Relaxed surfaces of CuAgSe2 (P42/ncm)

Miller indices refer to the conventional cell with roughly a = 5.5 Å, c = 14.0 Å. A slab's termination, or an adsorbate's site, needn't be the most stable one. Unless it was free, the lattice is the bulk crystal's, which may come from another functional.

A (001) slab (4 Ag, 4 Cu and 8 Se atoms), relaxed in r2SCAN:
16
Lattice="5.3088 0 0 0 5.3088 0 0 0 29.1744" pbc="T T F"
Se 5.007 3.331 8.514
Se 2.957 4.632 8.514
Cu 3.982 1.327 8.71
Ag 2.71 0.113 10.88
Ag 5.253 2.541 10.88
Se 2.222 0.466 13.292
Se 0.433 2.188 13.292
Cu 1.327 3.982 14.547
Cu 3.982 1.327 14.628
Se 3.087 3.121 15.883
Se 4.876 4.842 15.883
Ag 2.599 2.768 18.294
Ag 0.056 5.196 18.294
Cu 1.327 3.982 20.465
Se 0.302 0.677 20.66
Se 2.352 1.978 20.66
